Relaxed structures: Pmmn CuTe(001) on Fd-3m NdMg2(111)

8 cells of CuTe(001) on 3 of NdMg2(111), with [100] along [10-1]; the film is strained by −0.3% and −4.2% in the plane and +1.8% along its normal. The learned potential PET-MAD placed the film on the substrate, for up to three pairs of terminations. DFT then relaxed up to 6 Å on each side of the interface, with the rest of the substrate held and the rest of the film rigid, and the same atoms of each slab alone.

The interface (32 Cu, 36 Mg, 18 Nd and 32 Te atoms), relaxed in r2SCAN+rVV10:
118
Lattice="6.1185 0 0 -3.0593 15.8963 0 0 0 40.32" pbc="T T F"
Mg 1.524 0.881 7.031
Mg 4.567 0.88 7.03
Mg 3.047 3.517 7.035
Mg 1.508 6.179 7.03
Mg 4.583 6.18 7.031
Mg -0.013 8.816 7.035
Mg -1.552 11.478 7.03
Mg 1.524 11.479 7.031
Mg 3.047 14.115 7.035
Nd -0.014 3.526 8.854
Nd 3.045 8.825 8.854
Nd -0.014 14.124 8.854
Mg 3.054 1.761 9.507
Mg -0.005 7.059 9.507
Mg 3.054 12.358 9.507
Nd 6.112 0.003 10.05
Nd 3.053 5.302 10.05
Nd -0.006 10.6 10.05
Mg 3.059 0 12.006
Mg 1.53 2.649 12.006
Mg 4.589 2.649 12.006
Mg 0 5.299 12.006
Mg -1.53 7.948 12.006
Mg 1.53 7.948 12.006
Mg 3.059 10.598 12.006
Mg -1.53 13.247 12.006
Mg 1.53 13.247 12.006
Nd 0 0 13.879
Nd 3.059 5.299 13.879
Nd 0 10.598 13.879
Mg 0 3.532 14.504
Mg 3.059 8.831 14.504
Mg 0 14.13 14.504
Nd 3.056 1.749 15.094
Nd -0.003 7.04 15.066
Nd 3.058 12.408 15.101
Mg 1.522 4.388 16.984
Mg 4.593 4.387 16.985
Mg 3.059 7.053 17.004
Mg -1.53 9.668 17.039
Mg 1.538 9.668 17.041
Mg -1.521 15.039 17.016
Mg 1.539 15.04 17.01
Mg 0.005 1.806 17.059
Mg 0.01 12.365 17.057
Nd -0.004 7.045 18.78
Nd 3.078 12.229 18.811
Nd 3.067 1.835 19.014
Mg 3.051 5.213 19.374
Mg 0.005 0.215 19.508
Mg 0.012 10.522 19.547
Nd 0.043 14.246 20.018
Nd -0.007 3.837 20.232
Nd 3.055 8.707 20.274
Te 3.119 14.029 21.308
Te 1.505 6.293 21.716
Te 4.592 6.305 21.7
Te 1.538 1.808 21.937
Te 4.537 1.885 21.989
Te 1.497 10.548 22.21
Te -1.528 10.603 22.173
Te 0.164 14.185 23.113
Cu 1.329 4.21 23.427
Cu 4.753 4.115 23.462
Cu -1.547 8.373 23.586
Cu 1.475 8.38 23.642
Cu 1.673 0.146 24.031
Cu 3.065 6.37 23.988
Cu 4.408 0.346 24.083
Cu -0.079 6.284 24.061
Cu -1.381 12.375 24.141
Cu 2.9 14.202 24.118
Cu 1.329 12.185 24.21
Cu 2.881 2.318 24.288
Cu 0.169 2.16 24.409
Cu -0.183 10.234 24.638
Cu 3.188 10.392 24.565
Te 3.054 4.431 25.599
Te -0.017 4.31 25.756
Te 3.035 8.208 25.824
Cu -1.113 14.26 25.804
Te -0.006 8.068 25.885
Te 6.03 0.197 26.058
Te 2.978 12.417 26.158
Te 3.036 0.646 26.354
Te -0.016 12.027 26.503
Te 1.495 2.305 29.397
Te 4.554 2.305 29.397
Te 1.495 6.279 29.397
Te 4.554 6.279 29.397
Te -1.565 10.253 29.397
Te 1.495 10.253 29.397
Te -1.565 14.227 29.397
Te 1.495 14.227 29.397
Cu 1.508 0.318 31.046
Cu 4.567 0.318 31.046
Cu 1.508 4.292 31.046
Cu 4.567 4.292 31.046
Cu -1.551 8.266 31.046
Cu 1.508 8.266 31.046
Cu -1.551 12.24 31.046
Cu 1.508 12.24 31.046
Cu -0.028 2.298 31.665
Cu 3.031 2.298 31.665
Cu -0.028 6.272 31.665
Cu 3.031 6.272 31.665
Cu -0.028 10.246 31.665
Cu 3.031 10.246 31.665
Cu -0.028 14.22 31.665
Cu 3.031 14.22 31.665
Te -0.035 0.31 33.322
Te 3.025 0.31 33.322
Te -0.035 4.285 33.322
Te 3.025 4.285 33.322
Te -0.034 8.259 33.322
Te 3.025 8.259 33.322
Te -0.035 12.233 33.322
Te 3.025 12.233 33.322

The strained slab of Pmmn CuTe(001) alone (32 Cu and 32 Te atoms), relaxed in r2SCAN+rVV10:
64
Lattice="6.1185 0 0 -3.0593 15.8963 0 0 0 24" pbc="T T F"
Te 1.482 2.305 6.519
Te 4.541 2.305 6.519
Te 1.482 6.28 6.519
Te 4.541 6.28 6.519
Te -1.577 10.254 6.519
Te 1.482 10.254 6.519
Te -1.577 14.228 6.519
Te 1.482 14.228 6.519
Cu 1.482 0.319 8.17
Cu 4.541 0.319 8.17
Cu 1.482 4.293 8.17
Cu 4.541 4.293 8.17
Cu -1.578 8.267 8.17
Cu 1.482 8.267 8.17
Cu -1.578 12.241 8.17
Cu 1.482 12.241 8.17
Cu -0.048 2.306 8.777
Cu 3.011 2.306 8.777
Cu -0.048 6.28 8.777
Cu 3.011 6.28 8.777
Cu -0.048 10.254 8.777
Cu 3.011 10.254 8.777
Cu -0.048 14.228 8.777
Cu 3.011 14.228 8.777
Te -0.049 0.319 10.421
Te 3.011 0.319 10.421
Te -0.049 4.293 10.421
Te 3.011 4.293 10.421
Te -0.049 8.267 10.421
Te 3.011 8.267 10.421
Te -0.048 12.241 10.421
Te 3.011 12.241 10.421
Te 1.49 2.315 13.56
Te 4.549 2.315 13.56
Te 1.49 6.289 13.56
Te 4.549 6.289 13.56
Te -1.57 10.263 13.56
Te 1.49 10.263 13.56
Te -1.57 14.237 13.56
Te 1.489 14.237 13.56
Cu 1.503 0.328 15.208
Cu 4.562 0.328 15.208
Cu 1.503 4.302 15.208
Cu 4.562 4.302 15.208
Cu -1.557 8.277 15.208
Cu 1.503 8.277 15.208
Cu -1.557 12.251 15.208
Cu 1.503 12.251 15.208
Cu -0.033 2.308 15.827
Cu 3.026 2.308 15.827
Cu -0.033 6.282 15.827
Cu 3.026 6.282 15.827
Cu -0.033 10.256 15.827
Cu 3.026 10.256 15.827
Cu -0.033 14.23 15.827
Cu 3.026 14.23 15.827
Te -0.04 0.321 17.484
Te 3.019 0.321 17.484
Te -0.04 4.295 17.484
Te 3.019 4.295 17.484
Te -0.04 8.269 17.484
Te 3.019 8.269 17.484
Te -0.04 12.243 17.484
Te 3.019 12.243 17.484

The interface (32 Cu, 36 Mg, 18 Nd and 32 Te atoms), relaxed in r2SCAN+rVV10:
118
Lattice="6.1185 0 0 -3.0593 15.8963 0 0 0 40.32" pbc="T T F"
Nd 3.053 1.756 6.965
Nd -0.007 7.055 6.965
Nd 3.053 12.354 6.965
Mg 3.052 5.294 7.294
Mg -0.007 10.592 7.294
Mg 3.052 15.891 7.294
Nd 0.001 3.53 8.041
Nd 3.06 8.829 8.041
Nd 0.001 14.128 8.041
Mg 1.53 0.879 9.914
Mg 4.589 0.881 9.918
Mg 3.062 3.53 9.911
Mg 1.53 6.18 9.918
Mg 4.59 6.177 9.914
Mg 0.003 8.829 9.911
Mg -1.529 11.479 9.918
Mg 1.53 11.476 9.914
Mg 3.062 14.127 9.911
Nd 0 3.532 11.818
Nd 3.059 8.831 11.818
Nd 0 14.13 11.818
Mg 3.059 1.766 12.443
Mg 0 7.065 12.443
Mg 3.059 12.364 12.443
Nd 0 0 13.067
Nd 3.059 5.299 13.067
Nd 0 10.598 13.067
Mg 3.059 0 14.941
Mg 1.53 2.649 14.941
Mg 4.589 2.649 14.941
Mg 0 5.299 14.941
Mg -1.53 7.948 14.941
Mg 1.53 7.948 14.941
Mg 3.059 10.598 14.941
Mg -1.53 13.247 14.941
Mg 1.53 13.247 14.941
Nd 3.046 5.334 16.947
Nd 0.028 10.591 16.949
Nd 2.996 15.829 16.899
Mg -0.001 3.508 17.438
Mg 3.114 8.814 17.424
Mg -0.036 14.162 17.447
Nd 3.086 1.837 17.953
Nd 0.102 7.05 17.956
Nd 3.099 12.444 18.003
Mg 4.669 4.513 19.821
Mg -1.388 9.695 19.771
Mg 1.612 9.794 19.787
Mg -0.019 12.34 19.814
Mg 1.638 4.311 19.903
Mg 3.096 7.05 19.943
Mg -1.61 15.094 19.923
Mg 1.483 15.09 19.882
Mg -0.181 1.78 19.963
Te 2.492 1.651 21.015
Te -2.575 13.468 22.13
Te 0.415 5.53 22.229
Te 3.302 9.44 22.257
Te 0.242 9.534 22.331
Te 0.507 13.682 22.272
Te 3.482 5.341 22.369
Te 5.476 1.562 22.858
Cu 3.354 11.52 23.945
Cu 1.863 1.56 24.046
Cu 3.818 3.342 24.003
Cu 0.317 7.527 24
Cu 3.469 7.477 23.982
Cu 0.457 11.494 23.973
Cu -2.751 15.369 23.996
Cu 0.772 15.678 23.954
Cu 0.286 3.616 24.061
Cu -1.08 13.515 24.433
Cu 1.908 5.499 24.562
Cu 1.941 9.448 24.633
Cu -1.23 9.565 24.635
Cu 4.959 5.555 24.699
Cu 1.857 13.469 24.661
Cu 3.98 1.55 25.682
Te 1.986 3.372 26.017
Te -1.055 15.604 25.962
Te -1.153 11.63 26.143
Te 1.886 7.429 26.205
Te -1.174 7.592 26.243
Te 1.908 11.443 26.222
Te 2.072 15.312 26.415
Te 5.109 3.692 26.453
Te 0.447 1.563 29.474
Te 3.506 1.563 29.474
Te 0.447 5.537 29.474
Te 3.506 5.537 29.474
Te 0.447 9.511 29.474
Te 3.506 9.511 29.474
Te 0.447 13.485 29.474
Te 3.506 13.485 29.474
Cu 0.46 3.55 31.123
Cu 3.519 3.55 31.123
Cu 0.46 7.524 31.123
Cu 3.519 7.524 31.123
Cu 0.46 11.498 31.123
Cu 3.519 11.498 31.123
Cu -2.599 15.472 31.123
Cu 0.46 15.472 31.123
Cu 1.983 1.556 31.742
Cu 5.043 1.556 31.742
Cu 1.983 5.53 31.742
Cu 5.043 5.53 31.742
Cu -1.076 9.504 31.742
Cu 1.983 9.504 31.742
Cu -1.076 13.478 31.742
Cu 1.983 13.478 31.742
Te 1.977 3.542 33.399
Te 5.036 3.542 33.399
Te -1.083 7.517 33.399
Te 1.977 7.517 33.399
Te -1.083 11.491 33.399
Te 1.977 11.491 33.399
Te -1.083 15.465 33.399
Te 1.977 15.465 33.399
